Relaxed structures from a DFT study of the reaction Ge2H6(g) → GeH3* + GeH3* (dissociative adsorption; GeH3 goes to the Sn atom and GeH3 to the Ge atom) at the two atoms of one dimer (bare Ge and bare Sn) on otherwise H-covered Ge(001)-2×1

They can include metastable forms and reference structures, such as a clean host or a free molecule. Learned potentials proposed many of the starting structures, and made any amorphous part.

A slab (Ge111H46Sn), relaxed in r2SCAN+rVV10 with the first 64 atoms held:
158
Lattice="16.001 0 0 0 16.001 0 0 0 27.5" pbc="T T F"
H 2 0.829 6
H 6 0.829 6
H 10.001 0.829 6
H 14.001 0.829 6
H 2 3.171 6
H 6 3.171 6
H 10.001 3.171 6
H 14.001 3.171 6
H 2 4.829 6
H 6 4.829 6
H 10.001 4.829 6
H 14.001 4.829 6
H 2 7.171 6
H 6 7.171 6
H 10.001 7.171 6
H 14.001 7.171 6
H 2 8.83 6
H 6 8.83 6
H 10.001 8.83 6
H 14.001 8.83 6
H 2 11.172 6
H 6 11.172 6
H 10.001 11.172 6
H 14.001 11.172 6
H 2 12.83 6
H 6 12.83 6
H 10.001 12.83 6
H 14.001 12.83 6
H 2 15.172 6
H 6 15.172 6
H 10.001 15.172 6
H 14.001 15.172 6
Ge 2 2 7
Ge 6 2 7
Ge 10.001 2 7
Ge 14.001 2 7
Ge 2 6 7
Ge 6 6 7
Ge 10.001 6 7
Ge 14.001 6 7
Ge 2 10.001 7
Ge 6 10.001 7
Ge 10.001 10.001 7
Ge 14.001 10.001 7
Ge 2 14.001 7
Ge 6 14.001 7
Ge 10.001 14.001 7
Ge 14.001 14.001 7
Ge 0 2 8.414
Ge 4 2 8.414
Ge 8.001 2 8.414
Ge 12.001 2 8.414
Ge 0 6 8.414
Ge 4 6 8.414
Ge 8.001 6 8.414
Ge 12.001 6 8.414
Ge 0 10.001 8.414
Ge 4 10.001 8.414
Ge 8.001 10.001 8.414
Ge 12.001 10.001 8.414
Ge 0 14.001 8.414
Ge 4 14.001 8.414
Ge 8.001 14.001 8.414
Ge 12.001 14.001 8.414
Ge 4.032 0 9.823
Ge 7.968 0 9.82
Ge 12.036 0 9.82
Ge 15.972 0 9.819
Ge 4.027 3.999 9.819
Ge 7.971 4.002 9.825
Ge 12.028 4.004 9.829
Ge 15.967 4 9.821
Ge 4.028 8 9.82
Ge 7.976 8 9.824
Ge 12.045 8 9.825
Ge 15.965 8.001 9.824
Ge 4.027 12.002 9.819
Ge 7.971 11.999 9.825
Ge 12.028 11.996 9.829
Ge 15.967 12.002 9.821
Ge 2.001 0 11.148
Ge 10.001 0 11.138
Ge 1.998 3.999 11.147
Ge 1.999 8.001 11.146
Ge 1.997 12.002 11.147
Ge 9.994 4.009 11.168
Ge 10.01 8.001 11.151
Ge 9.995 11.992 11.168
Ge 6.001 0 11.32
Ge 14.008 0 11.315
Ge 5.996 3.991 11.311
Ge 14.002 4.002 11.321
Ge 6.002 8 11.31
Ge 14.007 8.001 11.336
Ge 5.996 12.01 11.311
Ge 14.003 11.999 11.321
Ge 1.999 2 12.511
Ge 10.003 1.994 12.508
Ge 2 6 12.508
Ge 10.051 6.026 12.547
Ge 1.999 10.001 12.508
Ge 10.051 9.976 12.548
Ge 1.999 14.001 12.512
Ge 10.004 14.007 12.508
Ge 6 1.999 12.783
Ge 14.003 1.997 12.775
Ge 5.983 5.996 12.761
Ge 13.991 5.992 12.793
Ge 5.983 10.005 12.761
Ge 13.992 10.009 12.792
Ge 6 14.002 12.783
Ge 14.003 14.004 12.775
Ge 0.117 2.001 14.07
Ge 3.882 1.999 14.07
Ge 8.122 1.996 14.067
Ge 11.888 1.988 14.061
Ge 0.117 5.999 14.064
Ge 3.879 5.998 14.069
Ge 8.083 5.97 14.078
Ge 11.914 6.058 14.143
Ge 11.915 9.944 14.144
Ge 0.117 10.002 14.064
Ge 3.879 10.004 14.068
Ge 8.083 10.031 14.078
Ge 0.118 14.001 14.071
Ge 3.882 14.002 14.07
Ge 8.122 14.005 14.066
Ge 11.888 14.014 14.061
Ge 9.01 8 15.039
Ge 0.752 0 15.331
Ge 3.248 0 15.332
Ge 8.759 0 15.335
Ge 11.254 0 15.329
Ge 0.751 4.002 15.329
Ge 3.247 3.998 15.331
Ge 8.797 3.984 15.329
Ge 11.292 3.997 15.303
Ge 0.753 8 15.324
Ge 3.249 8.001 15.326
Ge 0.753 11.999 15.33
Ge 3.248 12.003 15.331
Ge 8.796 12.017 15.328
Ge 11.291 12.005 15.304
Sn 11.567 8 15.995
H 0.218 0 16.774
H 3.786 0.001 16.773
H 8.22 -0.001 16.776
H 11.791 0.001 16.77
H 0.217 4.002 16.772
H 3.786 4.002 16.772
H 8.239 4.003 16.763
H 11.787 3.96 16.761
H 0.222 8 16.768
H 3.787 8.002 16.768
H 0.219 11.998 16.773
H 3.788 11.999 16.772
H 8.237 11.999 16.761
H 11.785 12.043 16.762

A slab (Ge113H52Sn), relaxed in r2SCAN+rVV10 with the first 64 atoms held:
166
Lattice="16.001 0 0 0 16.001 0 0 0 27.5" pbc="T T F"
H 2 0.829 6
H 6 0.829 6
H 10.001 0.829 6
H 14.001 0.829 6
H 2 3.171 6
H 6 3.171 6
H 10.001 3.171 6
H 14.001 3.171 6
H 2 4.829 6
H 6 4.829 6
H 10.001 4.829 6
H 14.001 4.829 6
H 2 7.171 6
H 6 7.171 6
H 10.001 7.171 6
H 14.001 7.171 6
H 2 8.83 6
H 6 8.83 6
H 10.001 8.83 6
H 14.001 8.83 6
H 2 11.172 6
H 6 11.172 6
H 10.001 11.172 6
H 14.001 11.172 6
H 2 12.83 6
H 6 12.83 6
H 10.001 12.83 6
H 14.001 12.83 6
H 2 15.172 6
H 6 15.172 6
H 10.001 15.172 6
H 14.001 15.172 6
Ge 2 2 7
Ge 6 2 7
Ge 10.001 2 7
Ge 14.001 2 7
Ge 2 6 7
Ge 6 6 7
Ge 10.001 6 7
Ge 14.001 6 7
Ge 2 10.001 7
Ge 6 10.001 7
Ge 10.001 10.001 7
Ge 14.001 10.001 7
Ge 2 14.001 7
Ge 6 14.001 7
Ge 10.001 14.001 7
Ge 14.001 14.001 7
Ge 0 2 8.414
Ge 4 2 8.414
Ge 8.001 2 8.414
Ge 12.001 2 8.414
Ge 0 6 8.414
Ge 4 6 8.414
Ge 8.001 6 8.414
Ge 12.001 6 8.414
Ge 0 10.001 8.414
Ge 4 10.001 8.414
Ge 8.001 10.001 8.414
Ge 12.001 10.001 8.414
Ge 0 14.001 8.414
Ge 4 14.001 8.414
Ge 8.001 14.001 8.414
Ge 12.001 14.001 8.414
Ge 4.032 0 9.823
Ge 7.967 0 9.82
Ge 12.033 0 9.819
Ge 15.97 0.001 9.818
Ge 4.03 3.999 9.82
Ge 7.975 4.003 9.827
Ge 12.032 4 9.822
Ge 15.969 3.999 9.819
Ge 4.03 8.001 9.822
Ge 7.976 8.001 9.825
Ge 12.039 8.001 9.824
Ge 15.964 8.001 9.823
Ge 4.029 12.001 9.822
Ge 7.973 11.997 9.829
Ge 12.024 11.997 9.828
Ge 15.966 12.002 9.819
Ge 1.999 0.004 11.146
Ge 2 4.001 11.146
Ge 1.998 8.003 11.147
Ge 1.997 12.004 11.145
Ge 9.999 15.999 11.141
Ge 10.006 4.003 11.16
Ge 10.008 7.999 11.154
Ge 9.996 11.983 11.175
Ge 6 0 11.322
Ge 14.004 0.003 11.312
Ge 5.999 3.995 11.315
Ge 14.003 4 11.314
Ge 6.002 8.004 11.316
Ge 14.002 8 11.329
Ge 5.997 12.005 11.319
Ge 13.999 12.001 11.314
Ge 1.999 2.003 12.512
Ge 10.003 1.993 12.509
Ge 1.998 6.002 12.508
Ge 10.054 6.011 12.53
Ge 1.994 10.005 12.509
Ge 1.994 14.005 12.507
Ge 10.001 14.003 12.509
Ge 10.037 9.971 12.559
Ge 6.002 2 12.786
Ge 13.999 1.999 12.773
Ge 5.989 6.001 12.768
Ge 13.982 5.987 12.78
Ge 5.985 10.003 12.781
Ge 13.977 10.011 12.779
Ge 6 14.001 12.786
Ge 13.996 14.006 12.768
Ge 8.114 5.967 14.041
Ge 0.114 2.003 14.068
Ge 3.881 2.002 14.071
Ge 8.122 1.998 14.072
Ge 11.886 1.99 14.065
Ge 0.105 5.996 14.054
Ge 3.878 6.001 14.072
Ge 11.911 6.065 14.132
Ge 11.911 9.931 14.141
Ge 0.098 10.008 14.051
Ge 3.869 10.011 14.08
Ge 8.093 10.022 14.094
Ge 0.107 14.009 14.061
Ge 3.875 14.007 14.067
Ge 8.122 14.004 14.072
Ge 11.886 14.012 14.062
Ge 8.971 7.98 15.14
Ge 0.746 0.003 15.328
Ge 3.241 0.003 15.332
Ge 8.761 0 15.336
Ge 11.257 -0.001 15.329
Ge 0.746 4.006 15.328
Ge 3.242 4.001 15.333
Ge 8.793 3.994 15.323
Ge 11.291 4.004 15.299
Ge 0.717 8.004 15.31
Ge 3.209 8.002 15.316
Ge 0.726 12.004 15.318
Ge 3.217 12.017 15.329
Ge 8.802 12.016 15.333
Ge 11.298 11.998 15.298
Sn 11.597 7.994 16
H 5.788 10.433 16.605
H 6.064 6.672 16.695
H 0.211 0 16.771
H 3.777 -0.001 16.774
H 8.223 -0.001 16.778
H 0.213 4.007 16.771
H 3.781 4.008 16.776
H 8.233 4.026 16.759
H 11.786 3.969 16.758
H 0.198 8.002 16.759
H 3.708 7.996 16.776
H 0.196 12.003 16.763
H 3.73 12.036 16.78
H 8.262 12.017 16.776
H 11.793 12.04 16.757
H 11.792 15.999 16.771
H 8.234 7.866 16.873
Ge 6.85 7.592 17.618
Ge 5.946 9.786 17.972
H 4.604 9.699 18.682
H 6.94 10.572 18.815
H 7.303 6.841 18.866

A slab (Ge113H52Sn), relaxed in r2SCAN+rVV10 with the first 64 atoms held:
166
Lattice="16.001 0 0 0 16.001 0 0 0 27.5" pbc="T T F"
H 2 0.829 6
H 6 0.829 6
H 10.001 0.829 6
H 14.001 0.829 6
H 2 3.171 6
H 6 3.171 6
H 10.001 3.171 6
H 14.001 3.171 6
H 2 4.829 6
H 6 4.829 6
H 10.001 4.829 6
H 14.001 4.829 6
H 2 7.171 6
H 6 7.171 6
H 10.001 7.171 6
H 14.001 7.171 6
H 2 8.83 6
H 6 8.83 6
H 10.001 8.83 6
H 14.001 8.83 6
H 2 11.172 6
H 6 11.172 6
H 10.001 11.172 6
H 14.001 11.172 6
H 2 12.83 6
H 6 12.83 6
H 10.001 12.83 6
H 14.001 12.83 6
H 2 15.172 6
H 6 15.172 6
H 10.001 15.172 6
H 14.001 15.172 6
Ge 2 2 7
Ge 6 2 7
Ge 10.001 2 7
Ge 14.001 2 7
Ge 2 6 7
Ge 6 6 7
Ge 10.001 6 7
Ge 14.001 6 7
Ge 2 10.001 7
Ge 6 10.001 7
Ge 10.001 10.001 7
Ge 14.001 10.001 7
Ge 2 14.001 7
Ge 6 14.001 7
Ge 10.001 14.001 7
Ge 14.001 14.001 7
Ge 0 2 8.414
Ge 4 2 8.414
Ge 8.001 2 8.414
Ge 12.001 2 8.414
Ge 0 6 8.414
Ge 4 6 8.414
Ge 8.001 6 8.414
Ge 12.001 6 8.414
Ge 0 10.001 8.414
Ge 4 10.001 8.414
Ge 8.001 10.001 8.414
Ge 12.001 10.001 8.414
Ge 0 14.001 8.414
Ge 4 14.001 8.414
Ge 8.001 14.001 8.414
Ge 12.001 14.001 8.414
Ge 4.03 0 9.822
Ge 7.968 0 9.819
Ge 12.036 -0.001 9.819
Ge 15.971 0 9.82
Ge 4.027 3.999 9.819
Ge 7.975 4.003 9.827
Ge 12.031 4.002 9.826
Ge 15.967 4 9.822
Ge 4.027 8 9.82
Ge 7.977 8 9.824
Ge 12.04 8 9.825
Ge 15.962 8 9.825
Ge 4.026 12.002 9.818
Ge 7.974 11.998 9.826
Ge 12.03 11.998 9.827
Ge 15.966 12.002 9.821
Ge 2 0 11.148
Ge 1.998 4.001 11.148
Ge 1.997 8.001 11.147
Ge 1.997 12.002 11.147
Ge 10.001 15.998 11.138
Ge 10.004 4.01 11.166
Ge 10.008 7.997 11.153
Ge 10.001 11.99 11.167
Ge 5.999 0 11.317
Ge 14.006 0 11.317
Ge 5.997 3.993 11.311
Ge 14.001 4.005 11.322
Ge 6.001 8 11.309
Ge 14.002 8 11.336
Ge 5.995 12.011 11.309
Ge 14.002 11.998 11.321
Ge 1.999 2.001 12.511
Ge 10.006 1.993 12.503
Ge 1.997 6.001 12.511
Ge 10.048 6.018 12.545
Ge 1.995 10.001 12.509
Ge 10.048 9.978 12.543
Ge 1.998 14.001 12.511
Ge 10.004 14.005 12.509
Ge 5.998 1.999 12.778
Ge 14.001 1.998 12.776
Ge 5.985 5.998 12.763
Ge 13.98 5.993 12.797
Ge 5.979 10.006 12.757
Ge 13.981 10.009 12.792
Ge 6 14.003 12.781
Ge 13.999 14.003 12.777
Ge 8.09 10.043 14.044
Ge 0.116 2.001 14.07
Ge 3.882 1.999 14.07
Ge 8.12 1.993 14.056
Ge 11.885 1.988 14.064
Ge 0.111 6 14.064
Ge 3.88 6 14.071
Ge 8.099 5.974 14.054
Ge 11.905 9.934 14.145
Ge 0.11 10.003 14.063
Ge 3.877 10.005 14.068
Ge 0.115 14.001 14.07
Ge 3.881 14.002 14.069
Ge 8.12 14.006 14.066
Ge 11.885 14.01 14.067
Ge 11.903 6.072 14.151
Ge 8.928 8.015 15.129
Ge 0.751 0.001 15.33
Ge 3.246 0 15.331
Ge 8.756 0.002 15.331
Ge 11.252 0 15.329
Ge 0.75 4.004 15.329
Ge 3.246 3.999 15.33
Ge 8.784 3.983 15.315
Ge 11.284 4 15.301
Ge 0.745 8.002 15.324
Ge 3.242 8.003 15.326
Ge 0.75 11.999 15.329
Ge 3.245 12.004 15.331
Ge 8.784 12.014 15.323
Ge 11.282 11.998 15.303
Sn 11.551 8.01 16.011
H 8.211 3.97 16.748
H 7.824 8.202 16.684
H 0.219 0 16.774
H 3.784 0.001 16.774
H 8.214 0.006 16.771
H 11.784 0.002 16.773
H 0.221 4.001 16.774
H 3.784 4.002 16.773
H 11.775 3.954 16.762
H 0.22 8.001 16.772
H 3.778 8.006 16.771
H 0.218 11.999 16.773
H 3.786 11.998 16.773
H 8.219 11.994 16.755
H 11.771 12.032 16.764
H 6.287 6.29 16.986
Ge 7.192 7.226 17.774
H 10.007 5.609 17.99
H 6.362 8.189 18.619
Ge 9.006 6.198 18.968
H 9.674 7.263 19.825
H 8.43 5.101 19.855

A slab (Ge113H52Sn), relaxed in r2SCAN+rVV10 with the first 64 atoms held:
166
Lattice="16.001 0 0 0 16.001 0 0 0 27.5" pbc="T T F"
H 2 0.829 6
H 6 0.829 6
H 10.001 0.829 6
H 14.001 0.829 6
H 2 3.171 6
H 6 3.171 6
H 10.001 3.171 6
H 14.001 3.171 6
H 2 4.829 6
H 6 4.829 6
H 10.001 4.829 6
H 14.001 4.829 6
H 2 7.171 6
H 6 7.171 6
H 10.001 7.171 6
H 14.001 7.171 6
H 2 8.83 6
H 6 8.83 6
H 10.001 8.83 6
H 14.001 8.83 6
H 2 11.172 6
H 6 11.172 6
H 10.001 11.172 6
H 14.001 11.172 6
H 2 12.83 6
H 6 12.83 6
H 10.001 12.83 6
H 14.001 12.83 6
H 2 15.172 6
H 6 15.172 6
H 10.001 15.172 6
H 14.001 15.172 6
Ge 2 2 7
Ge 6 2 7
Ge 10.001 2 7
Ge 14.001 2 7
Ge 2 6 7
Ge 6 6 7
Ge 10.001 6 7
Ge 14.001 6 7
Ge 2 10.001 7
Ge 6 10.001 7
Ge 10.001 10.001 7
Ge 14.001 10.001 7
Ge 2 14.001 7
Ge 6 14.001 7
Ge 10.001 14.001 7
Ge 14.001 14.001 7
Ge 0 2 8.414
Ge 4 2 8.414
Ge 8.001 2 8.414
Ge 12.001 2 8.414
Ge 0 6 8.414
Ge 4 6 8.414
Ge 8.001 6 8.414
Ge 12.001 6 8.414
Ge 0 10.001 8.414
Ge 4 10.001 8.414
Ge 8.001 10.001 8.414
Ge 12.001 10.001 8.414
Ge 0 14.001 8.414
Ge 4 14.001 8.414
Ge 8.001 14.001 8.414
Ge 12.001 14.001 8.414
Ge 4.031 0 9.822
Ge 7.968 0 9.82
Ge 12.035 0 9.82
Ge 15.971 0 9.82
Ge 4.027 3.999 9.819
Ge 7.974 4.003 9.826
Ge 12.03 4.002 9.827
Ge 15.966 4 9.821
Ge 4.028 8 9.821
Ge 7.977 8 9.824
Ge 12.039 8 9.826
Ge 15.963 8 9.824
Ge 4.027 12.002 9.819
Ge 7.974 11.999 9.826
Ge 12.031 11.999 9.826
Ge 15.967 12.002 9.82
Ge 1.999 0 11.148
Ge 10.001 -0.001 11.139
Ge 1.997 4 11.147
Ge 1.997 8.001 11.147
Ge 1.998 12.001 11.147
Ge 10.001 4.011 11.167
Ge 10.008 8.001 11.155
Ge 10.002 11.992 11.164
Ge 6 0 11.318
Ge 14.005 0 11.316
Ge 5.997 3.992 11.311
Ge 14.001 4.004 11.321
Ge 6.001 8 11.31
Ge 14.002 8.001 11.335
Ge 5.996 12.009 11.31
Ge 14.003 11.999 11.319
Ge 1.998 2 12.511
Ge 10.003 1.995 12.506
Ge 1.995 6 12.509
Ge 10.046 6.02 12.548
Ge 1.996 10.001 12.509
Ge 10.043 9.984 12.541
Ge 1.999 14.001 12.511
Ge 10.005 14.005 12.508
Ge 5.998 1.999 12.781
Ge 14 1.998 12.775
Ge 5.981 5.996 12.763
Ge 13.982 5.992 12.793
Ge 5.983 10.005 12.761
Ge 13.984 10.011 12.79
Ge 6 14.002 12.781
Ge 14 14.002 12.777
Ge 0.115 2 14.069
Ge 3.88 1.999 14.069
Ge 8.12 1.993 14.063
Ge 11.885 1.989 14.063
Ge 0.11 6 14.064
Ge 3.876 5.997 14.069
Ge 8.093 5.96 14.057
Ge 11.906 6.067 14.148
Ge 11.905 9.94 14.136
Ge 0.111 10.002 14.064
Ge 3.878 10.003 14.068
Ge 8.094 10.038 14.053
Ge 0.116 14.001 14.07
Ge 3.882 14.001 14.07
Ge 8.121 14.004 14.064
Ge 11.886 14.011 14.068
Ge 8.927 8.001 15.124
Ge 0.751 0 15.33
Ge 3.246 0 15.331
Ge 11.252 0.001 15.33
Ge 0.748 4.002 15.328
Ge 3.243 3.997 15.33
Ge 8.786 3.981 15.327
Ge 11.285 4 15.304
Ge 0.747 8.001 15.325
Ge 3.244 8.001 15.326
Ge 0.751 11.998 15.329
Ge 3.246 12.002 15.331
Ge 8.785 12.014 15.324
Ge 11.283 11.998 15.303
Ge 8.757 15.999 15.332
Sn 11.551 8.013 15.991
H 7.789 7.907 16.653
H 0.218 0 16.774
H 3.783 0.001 16.773
H 8.216 -0.001 16.773
H 11.785 0.005 16.773
H 0.218 4 16.772
H 3.781 4 16.772
H 8.219 3.989 16.76
H 11.782 3.955 16.762
H 0.219 8 16.771
H 3.785 8.001 16.769
H 0.219 11.999 16.773
H 3.786 11.998 16.772
H 8.223 12.006 16.758
H 11.772 12.029 16.764
H 10.008 5.665 18.026
H 8.791 9.626 18.12
Ge 8.09 8.278 18.178
H 6.679 8.44 18.739
Ge 9.369 6.479 19.136
H 8.422 5.606 19.948
H 10.438 7.069 20.042

A slab (Ge113H52Sn), relaxed in r2SCAN+rVV10 with the first 64 atoms held:
166
Lattice="16.001 0 0 0 16.001 0 0 0 27.5" pbc="T T F"
H 2 0.829 6
H 6 0.829 6
H 10.001 0.829 6
H 14.001 0.829 6
H 2 3.171 6
H 6 3.171 6
H 10.001 3.171 6
H 14.001 3.171 6
H 2 4.829 6
H 6 4.829 6
H 10.001 4.829 6
H 14.001 4.829 6
H 2 7.171 6
H 6 7.171 6
H 10.001 7.171 6
H 14.001 7.171 6
H 2 8.83 6
H 6 8.83 6
H 10.001 8.83 6
H 14.001 8.83 6
H 2 11.172 6
H 6 11.172 6
H 10.001 11.172 6
H 14.001 11.172 6
H 2 12.83 6
H 6 12.83 6
H 10.001 12.83 6
H 14.001 12.83 6
H 2 15.172 6
H 6 15.172 6
H 10.001 15.172 6
H 14.001 15.172 6
Ge 2 2 7
Ge 6 2 7
Ge 10.001 2 7
Ge 14.001 2 7
Ge 2 6 7
Ge 6 6 7
Ge 10.001 6 7
Ge 14.001 6 7
Ge 2 10.001 7
Ge 6 10.001 7
Ge 10.001 10.001 7
Ge 14.001 10.001 7
Ge 2 14.001 7
Ge 6 14.001 7
Ge 10.001 14.001 7
Ge 14.001 14.001 7
Ge 0 2 8.414
Ge 4 2 8.414
Ge 8.001 2 8.414
Ge 12.001 2 8.414
Ge 0 6 8.414
Ge 4 6 8.414
Ge 8.001 6 8.414
Ge 12.001 6 8.414
Ge 0 10.001 8.414
Ge 4 10.001 8.414
Ge 8.001 10.001 8.414
Ge 12.001 10.001 8.414
Ge 0 14.001 8.414
Ge 4 14.001 8.414
Ge 8.001 14.001 8.414
Ge 12.001 14.001 8.414
Ge 4.03 0 9.822
Ge 7.965 0 9.82
Ge 12.031 0 9.822
Ge 15.97 0 9.822
Ge 4.029 3.999 9.82
Ge 7.97 4.001 9.823
Ge 12.029 4.001 9.824
Ge 15.972 3.999 9.82
Ge 4.033 8 9.823
Ge 7.974 8.001 9.828
Ge 12.034 8 9.824
Ge 15.969 8.001 9.826
Ge 4.03 12.002 9.82
Ge 7.971 12 9.824
Ge 12.029 12 9.824
Ge 15.972 12.002 9.82
Ge 1.999 0 11.15
Ge 9.996 0 11.144
Ge 2 4 11.15
Ge 2 12.001 11.15
Ge 9.998 4.006 11.156
Ge 2.002 8.001 11.15
Ge 10.008 8.001 11.159
Ge 9.999 11.993 11.158
Ge 5.998 0 11.319
Ge 14.002 0 11.318
Ge 5.997 3.997 11.315
Ge 14.004 3.994 11.313
Ge 6.001 8 11.322
Ge 13.999 8 11.327
Ge 5.997 12.004 11.315
Ge 14.004 12.006 11.314
Ge 1.998 2 12.514
Ge 9.996 1.998 12.509
Ge 2.003 6 12.514
Ge 10.006 6.006 12.529
Ge 2.004 10.001 12.514
Ge 10.01 9.993 12.533
Ge 1.998 14.001 12.513
Ge 9.995 14.003 12.509
Ge 5.997 2 12.781
Ge 14 1.997 12.781
Ge 5.997 5.993 12.777
Ge 14.009 5.988 12.776
Ge 5.998 10.008 12.776
Ge 14.011 10.012 12.778
Ge 5.998 14.002 12.78
Ge 14 14.003 12.781
Ge 0.116 2 14.074
Ge 3.881 1.999 14.072
Ge 8.114 2 14.07
Ge 11.879 1.979 14.066
Ge 11.904 5.94 14.071
Ge 0.12 5.998 14.072
Ge 3.884 5.998 14.074
Ge 8.108 6.003 14.069
Ge 0.122 10.003 14.072
Ge 3.886 10.002 14.075
Ge 8.109 9.998 14.069
Ge 11.908 10.06 14.079
Ge 0.117 14.001 14.073
Ge 3.881 14.001 14.072
Ge 8.114 14.002 14.07
Ge 11.878 14.021 14.064
Ge 0.752 0 15.334
Ge 3.247 -0.001 15.334
Ge 8.747 0.001 15.333
Ge 11.241 -0.001 15.333
Ge 0.751 3.999 15.335
Ge 3.247 3.999 15.336
Ge 8.748 4 15.331
Ge 11.246 3.961 15.327
Ge 0.752 8 15.33
Ge 3.249 8 15.333
Ge 0.754 12.002 15.335
Ge 3.249 12.002 15.336
Ge 8.748 12.001 15.331
Ge 11.245 12.042 15.33
Ge 8.589 8.001 15.402
Sn 11.263 7.997 15.562
H 0.216 -0.001 16.777
H 3.784 0 16.776
H 8.21 0 16.775
H 11.782 -0.001 16.773
H 0.214 4.002 16.777
H 3.782 3.997 16.778
H 8.215 3.995 16.776
H 11.786 3.976 16.769
H 0.216 8 16.773
H 3.78 8 16.777
H 0.216 11.999 16.777
H 3.785 12.005 16.778
H 8.218 12.003 16.776
H 11.782 12.038 16.772
Ge 7.408 8.005 17.518
H 6.495 6.783 17.605
H 6.553 9.265 17.632
H 13.65 7.519 17.991
Ge 12.181 7.933 18.001
H 8.384 7.971 18.691
H 12.061 9.307 18.652
H 11.395 6.924 18.832

A slab (Ge113H52Sn), relaxed in r2SCAN+rVV10 with the first 64 atoms held:
166
Lattice="16.001 0 0 0 16.001 0 0 0 27.5" pbc="T T F"
H 2 0.829 6
H 6 0.829 6
H 10.001 0.829 6
H 14.001 0.829 6
H 2 3.171 6
H 6 3.171 6
H 10.001 3.171 6
H 14.001 3.171 6
H 2 4.829 6
H 6 4.829 6
H 10.001 4.829 6
H 14.001 4.829 6
H 2 7.171 6
H 6 7.171 6
H 10.001 7.171 6
H 14.001 7.171 6
H 2 8.83 6
H 6 8.83 6
H 10.001 8.83 6
H 14.001 8.83 6
H 2 11.172 6
H 6 11.172 6
H 10.001 11.172 6
H 14.001 11.172 6
H 2 12.83 6
H 6 12.83 6
H 10.001 12.83 6
H 14.001 12.83 6
H 2 15.172 6
H 6 15.172 6
H 10.001 15.172 6
H 14.001 15.172 6
Ge 2 2 7
Ge 6 2 7
Ge 10.001 2 7
Ge 14.001 2 7
Ge 2 6 7
Ge 6 6 7
Ge 10.001 6 7
Ge 14.001 6 7
Ge 2 10.001 7
Ge 6 10.001 7
Ge 10.001 10.001 7
Ge 14.001 10.001 7
Ge 2 14.001 7
Ge 6 14.001 7
Ge 10.001 14.001 7
Ge 14.001 14.001 7
Ge 0 2 8.414
Ge 4 2 8.414
Ge 8.001 2 8.414
Ge 12.001 2 8.414
Ge 0 6 8.414
Ge 4 6 8.414
Ge 8.001 6 8.414
Ge 12.001 6 8.414
Ge 0 10.001 8.414
Ge 4 10.001 8.414
Ge 8.001 10.001 8.414
Ge 12.001 10.001 8.414
Ge 0 14.001 8.414
Ge 4 14.001 8.414
Ge 8.001 14.001 8.414
Ge 12.001 14.001 8.414
Ge 4.03 0 9.822
Ge 7.965 0 9.82
Ge 12.031 0 9.822
Ge 15.97 0 9.821
Ge 4.03 3.999 9.82
Ge 7.97 4.001 9.823
Ge 12.028 4.001 9.825
Ge 15.972 3.998 9.819
Ge 4.034 8 9.822
Ge 7.974 8.001 9.828
Ge 12.033 8 9.824
Ge 15.969 8.001 9.825
Ge 4.03 12.002 9.82
Ge 7.97 12 9.823
Ge 12.029 12.001 9.823
Ge 15.973 12.003 9.819
Ge 1.999 -0.001 11.149
Ge 9.996 0.001 11.143
Ge 2 3.999 11.148
Ge 2.002 8 11.149
Ge 2.001 12 11.149
Ge 9.997 4.009 11.159
Ge 10.007 8 11.159
Ge 9.999 11.996 11.156
Ge 5.998 -0.001 11.319
Ge 14.002 0 11.318
Ge 5.997 3.997 11.315
Ge 14.004 3.993 11.311
Ge 6.001 8.001 11.323
Ge 13.999 8 11.325
Ge 5.998 12.003 11.316
Ge 14.005 12.008 11.311
Ge 1.999 1.999 12.512
Ge 9.997 1.998 12.508
Ge 2.002 5.999 12.511
Ge 10.005 6.008 12.536
Ge 2.005 10 12.513
Ge 10.01 9.996 12.529
Ge 1.998 14 12.513
Ge 9.996 14.004 12.508
Ge 5.998 1.999 12.78
Ge 14.001 1.998 12.78
Ge 5.997 5.993 12.777
Ge 14.011 5.986 12.773
Ge 5.998 10.007 12.778
Ge 14.012 10.014 12.772
Ge 5.997 14.001 12.781
Ge 14 14.003 12.78
Ge 0.117 1.999 14.072
Ge 3.881 1.999 14.071
Ge 8.116 2 14.068
Ge 11.88 1.98 14.064
Ge 11.909 5.939 14.073
Ge 0.12 5.996 14.07
Ge 3.883 5.998 14.071
Ge 8.105 6.003 14.079
Ge 0.121 10.003 14.068
Ge 3.885 10.001 14.076
Ge 8.112 10 14.068
Ge 11.91 10.063 14.07
Ge 0.116 14 14.073
Ge 3.88 14 14.072
Ge 8.115 14.002 14.07
Ge 11.879 14.022 14.063
Ge 0.752 -0.001 15.333
Ge 3.247 0 15.332
Ge 8.748 0.001 15.332
Ge 11.242 0 15.332
Ge 0.754 3.998 15.334
Ge 3.249 3.999 15.333
Ge 8.749 3.997 15.333
Ge 11.246 3.961 15.328
Ge 0.749 8 15.326
Ge 3.244 7.998 15.33
Ge 0.75 11.999 15.334
Ge 3.246 12.001 15.336
Ge 8.752 12.002 15.33
Ge 11.248 12.041 15.327
Ge 8.602 8.005 15.401
Sn 11.276 8.002 15.553
H 0.217 -0.001 16.775
H 3.783 0.001 16.775
H 8.211 0.001 16.774
H 11.784 0 16.771
H 0.218 3.998 16.776
H 3.786 4 16.775
H 8.22 3.983 16.778
H 11.784 3.974 16.77
H 0.218 8 16.77
H 3.766 7.994 16.777
H 0.207 11.99 16.775
H 3.78 12.006 16.779
H 8.22 12.002 16.775
H 11.787 12.032 16.768
H 6.21 8.846 17.476
Ge 7.524 8.073 17.567
H 13.697 7.832 17.999
Ge 12.184 8.027 17.995
H 7.231 6.662 18.067
H 8.431 8.772 18.579
H 11.861 9.359 18.664
H 11.542 6.908 18.809
